Relaxed structures: P41212 SiO2(001) on R3m InSe(0001)

3 cells of SiO2(001) on 5 of InSe(0001), with [110] along [10-10]; the film is strained by −0.6% and −4.3% in the plane and +0.4% along its normal. The learned potential PET-MAD placed the film on the substrate, for up to three pairs of terminations. DFT then relaxed up to 6 Å on each side of the interface, with the rest of the substrate held and the rest of the film rigid, and the same atoms of each slab alone.

The strained slab of P41212 SiO2(001) alone (66 O and 33 Si atoms), relaxed in r2SCAN+rVV10:
99
Lattice="0 6.9663 0 -10.055 -3.4832 0 0 0 33.6" pbc="T T F"
O -0.181 0.422 7.365
Si -0.936 0.608 8.663
O -5.326 2.37 8.7
O -2.2 -0.589 8.878
O -1.71 2.022 9.049
Si -6.627 1.827 9.249
O -4.815 -1.093 9.293
Si -3.309 5.409 9.29
O -8.037 2.544 9.364
O -3.123 3.998 9.913
O -6.803 0.414 10.017
O -0.155 0.378 10.126
Si -2.402 2.587 10.354
Si -5.845 -0.776 10.522
Si -9.158 2.746 10.527
O -9.92 1.354 10.842
O -6.699 -2.071 10.917
O -3.451 1.504 10.946
O -1.52 3.011 11.648
O -4.983 -0.362 11.827
O -8.367 3.147 11.895
Si -0.317 3.971 12.119
Si -3.713 0.568 12.223
Si -7.062 4.02 12.233
O -9.16 -0.467 12.591
O -2.487 -0.415 12.59
O -5.829 3.028 12.585
O -0.707 4.902 13.397
O -7.304 -2.021 13.527
O -3.999 1.432 13.545
Si -8.291 -0.796 13.893
Si -4.939 2.687 13.893
Si -1.587 6.171 13.893
O -7.392 0.471 14.317
O -0.689 0.471 14.317
O -4.041 3.954 14.317
O -9.16 -1.183 15.195
O -5.808 2.3 15.195
O -2.457 5.784 15.195
Si -7.052 1.367 15.613
Si -0.348 1.367 15.613
Si -3.7 4.851 15.613
O -4.929 -1.161 16.03
O -8.28 2.322 16.03
O -1.577 2.322 16.03
O -6.723 0.466 16.909
O -0.02 0.466 16.909
O -3.372 3.949 16.909
Si -5.8 -0.783 17.333
Si -9.152 2.7 17.333
Si -2.448 2.7 17.333
O -6.699 -2.048 17.759
O -10.051 1.435 17.759
O -3.348 1.435 17.759
O -4.932 -0.394 18.636
O -8.284 3.089 18.636
O -1.581 3.089 18.636
Si -3.687 0.536 19.054
Si -7.039 4.02 19.054
Si -0.336 4.02 19.054
O -9.164 -0.421 19.469
O -2.461 -0.421 19.469
O -5.812 3.062 19.469
O -7.366 -2.045 20.351
O -4.014 1.438 20.351
O -0.662 4.921 20.351
Si -8.291 -0.796 20.772
Si -4.939 2.687 20.772
Si -1.587 6.171 20.772
O -7.392 0.471 21.196
O -0.689 0.471 21.196
O -4.041 3.954 21.196
O -9.172 -1.161 22.077
O -5.82 2.322 22.077
O -2.469 5.805 22.077
Si -7.068 1.383 22.483
Si -0.365 1.383 22.483
Si -3.716 4.866 22.483
O -4.966 -1.158 22.873
O -8.318 2.325 22.873
O -1.614 2.325 22.873
O -6.726 0.502 23.792
O -0.023 0.502 23.792
O -3.375 3.985 23.792
Si -5.827 -0.77 24.193
Si -9.178 2.713 24.193
Si -2.475 2.713 24.193
O -6.772 -2.016 24.597
O -3.421 1.468 24.597
O -0.069 4.951 24.597
O -4.849 -0.464 25.445
O -8.201 3.019 25.445
O -1.497 3.019 25.445
Si -3.4 0.204 25.59
Si -6.752 3.687 25.59
Si -0.048 3.687 25.59
O -8.911 -0.36 26.33
O -2.208 -0.36 26.33
O -5.559 3.123 26.33

The interface (30 In, 66 O, 30 Se and 33 Si atoms), relaxed in r2SCAN+rVV10:
159
Lattice="0 6.9663 0 -10.055 -3.4832 0 0 0 56" pbc="T T F"
Se -10.05 -3.477 6.763
Se -8.039 0.006 6.763
Se -4.017 0.006 6.763
Se -6.028 3.489 6.763
Se -2.006 3.489 6.763
In -10.05 -1.155 8.036
In -6.028 -1.155 8.036
In -8.039 2.328 8.036
In -4.017 2.328 8.036
In -2.006 5.812 8.036
In -6.033 -1.161 10.832
In -8.044 2.322 10.832
In -4.022 2.322 10.832
In 0 2.322 10.832
In -2.011 5.805 10.832
Se -8.044 0 12.102
Se -4.022 0 12.102
Se 0 0 12.102
Se -6.033 3.483 12.102
Se -2.011 3.483 12.102
Se -6.033 -1.161 15.207
Se -8.044 2.322 15.207
Se -4.022 2.322 15.207
Se 0 2.322 15.207
Se -2.011 5.805 15.207
In -8.044 -2.322 16.476
In -6.033 1.161 16.476
In -2.011 1.161 16.476
In -4.022 4.644 16.476
In 0 4.644 16.476
In -8.044 -2.322 19.264
In -6.033 1.161 19.264
In -2.011 1.161 19.264
In -4.022 4.644 19.264
In 0 4.644 19.264
Se -6.033 -1.161 20.535
Se -8.044 2.322 20.535
Se -4.022 2.322 20.535
Se 0 2.322 20.535
Se -2.011 5.805 20.535
Se -8.044 -2.322 23.639
Se -6.033 1.161 23.639
Se -2.011 1.161 23.639
Se -4.022 4.644 23.639
Se 0 4.644 23.639
In -10.037 3.459 24.849
In -8.069 0.006 24.856
In -6.017 3.479 24.858
In -2.022 3.494 24.852
In -4.029 0.029 25.138
In -8.141 0.035 27.649
In -9.749 3.401 27.61
In -5.866 3.422 27.61
In -2.024 3.521 27.597
In -3.961 0.219 28.158
Se -1.537 1.213 28.701
Se -7.808 -2.283 28.875
Se -3.993 4.647 28.942
Se -6.356 1.245 28.97
Se -0.168 4.657 29.102
O -3.868 1.393 29.962
O -9.297 3.244 31.162
O -2.21 3.162 31.183
Si -8.264 -2.607 31.344
Si -3.483 2.098 31.309
Si -1.287 4.473 31.253
O -2.034 5.867 31.496
O -8.599 -1.025 31.569
O -4.721 2.978 31.851
O -6.921 4.185 32.222
O -0.172 4.305 32.383
O -3.193 1.022 32.496
Si -9.357 -0.438 32.874
Si -2.629 -0.427 32.865
Si -5.904 3.134 32.909
O -6.703 1.775 33.265
O -0.269 1.869 33.383
O -3.683 5.438 33.399
O -1.636 -0.211 34.123
O -8.427 0.018 34.098
O -5.283 3.652 34.316
Si -7.179 0.931 34.554
Si -0.549 0.872 34.608
Si -3.928 4.464 34.669
O -5.999 -0.071 35.009
O -9.312 3.491 35.006
O -2.683 3.481 35.014
O -7.558 1.835 35.844
O -0.942 1.763 35.902
O -4.15 5.33 36.005
Si -5.128 -0.4 36.316
Si -8.48 3.083 36.316
Si -1.776 3.083 36.316
O -7.581 -2.616 36.74
O -4.229 0.867 36.74
O -0.878 4.35 36.74
O -5.997 -0.787 37.617
O -9.349 2.696 37.617
O -2.646 2.696 37.617
Si -7.241 -1.72 38.035
Si -3.889 1.763 38.035
Si -0.537 5.246 38.035
O -8.469 -0.765 38.452
O -5.118 2.718 38.452
O -1.766 6.201 38.452
O -3.561 0.862 39.332
O -6.912 4.345 39.332
O -0.209 4.345 39.332
Si -9.341 -0.387 39.756
Si -2.637 -0.387 39.756
Si -5.989 3.096 39.756
O -6.889 1.831 40.182
O -0.185 1.831 40.182
O -3.537 5.314 40.182
O -8.473 0.002 41.059
O -1.77 0.002 41.059
O -5.121 3.485 41.059
Si -7.228 0.932 41.477
Si -0.525 0.932 41.477
Si -3.876 4.415 41.477
O -6.001 -0.025 41.892
O -9.353 3.458 41.892
O -2.65 3.458 41.892
O -7.555 1.834 42.773
O -0.851 1.834 42.773
O -4.203 5.317 42.773
Si -5.128 -0.4 43.195
Si -8.48 3.083 43.195
Si -1.776 3.083 43.195
O -7.581 -2.616 43.619
O -4.229 0.867 43.619
O -0.878 4.35 43.619
O -6.006 -0.772 44.499
O -9.358 2.711 44.499
O -2.655 2.711 44.499
Si -7.252 -1.709 44.908
Si -3.9 1.774 44.908
Si -0.548 5.257 44.908
O -8.503 -0.786 45.325
O -5.152 2.697 45.325
O -1.8 6.18 45.325
O -3.557 0.882 46.209
O -6.909 4.365 46.209
O -0.205 4.365 46.209
Si -9.373 -0.404 46.627
Si -2.67 -0.404 46.627
Si -6.021 3.079 46.627
O -6.932 1.811 47.034
O -0.228 1.811 47.034
O -3.58 5.294 47.034
O -8.504 0.034 47.922
O -1.801 0.034 47.922
O -5.153 3.517 47.922
Si -7.986 1.526 48.225
Si -1.283 1.526 48.225
Si -4.635 5.009 48.225
O -5.13 -0.936 49.219
O -8.481 2.547 49.219
O -1.778 2.547 49.219

The strained slab of P41212 SiO2(001) alone (66 O and 33 Si atoms), relaxed in r2SCAN+rVV10:
99
Lattice="0 6.9663 0 -10.055 -3.4832 0 0 0 33.6" pbc="T T F"
O -1.215 4.348 7.149
O -7.029 -2.271 7.246
Si -7.155 -1.429 8.494
Si -1.157 4.994 8.504
O -5.995 -0.201 8.759
O -8.51 -0.587 8.929
O -5.269 2.609 8.927
O -1.862 -0.594 8.994
Si -5.351 1.055 9.409
O -0.433 4.395 9.833
O -6.952 -2.384 9.941
O -3.929 0.761 10.101
Si -9.446 -0.298 10.165
Si -6.024 3.338 10.176
Si -2.755 -0.332 10.31
O -6.598 1.708 10.607
O -0.188 1.872 10.675
O -3.466 5.226 10.657
O -8.587 0.2 11.477
O -5.17 3.533 11.537
O -1.861 0.111 11.579
Si -7.246 0.909 11.941
Si -0.539 0.961 11.948
Si -3.879 4.392 11.961
O -6.073 -0.103 12.37
O -9.392 3.436 12.363
O -2.691 3.392 12.371
O -7.487 1.904 13.176
O -4.176 5.337 13.238
O -0.811 1.855 13.27
Si -5.131 -0.398 13.654
Si -8.482 3.085 13.654
Si -1.779 3.085 13.654
O -7.584 -2.615 14.078
O -4.232 0.868 14.078
O -0.88 4.351 14.078
O -6 -0.785 14.956
O -9.352 2.698 14.956
O -2.648 2.698 14.956
Si -7.244 -1.718 15.374
Si -3.892 1.765 15.374
Si -0.54 5.248 15.374
O -8.472 -0.764 15.791
O -5.12 2.719 15.791
O -1.769 6.203 15.791
O -3.563 0.863 16.67
O -6.915 4.346 16.67
O -0.212 4.346 16.67
Si -9.343 -0.386 17.095
Si -2.64 -0.386 17.095
Si -5.992 3.097 17.095
O -6.891 1.832 17.52
O -0.188 1.832 17.52
O -3.54 5.315 17.52
O -8.476 0.003 18.397
O -1.772 0.003 18.397
O -5.124 3.486 18.397
Si -7.231 0.934 18.815
Si -0.527 0.934 18.815
Si -3.879 4.417 18.815
O -6.004 -0.024 19.23
O -9.356 3.46 19.23
O -2.652 3.46 19.23
O -7.557 1.835 20.112
O -0.854 1.835 20.112
O -4.206 5.318 20.112
Si -5.131 -0.398 20.534
Si -8.482 3.085 20.534
Si -1.779 3.085 20.534
O -7.584 -2.615 20.957
O -4.232 0.868 20.957
O -0.88 4.351 20.957
O -6.009 -0.771 21.837
O -9.361 2.712 21.837
O -2.657 2.712 21.837
Si -7.254 -1.708 22.247
Si -3.902 1.775 22.247
Si -0.551 5.258 22.247
O -8.506 -0.785 22.664
O -5.154 2.698 22.664
O -1.803 6.181 22.664
O -3.56 0.883 23.548
O -6.911 4.367 23.548
O -0.208 4.367 23.548
Si -9.376 -0.403 23.965
Si -2.672 -0.403 23.965
Si -6.024 3.08 23.965
O -6.934 1.813 24.373
O -0.231 1.812 24.373
O -3.583 5.296 24.373
O -8.507 0.035 25.261
O -1.804 0.035 25.261
O -5.155 3.519 25.261
Si -7.989 1.527 25.564
Si -1.286 1.527 25.564
Si -4.637 5.01 25.564
O -5.132 -0.935 26.558
O -8.484 2.548 26.558
O -1.781 2.548 26.558
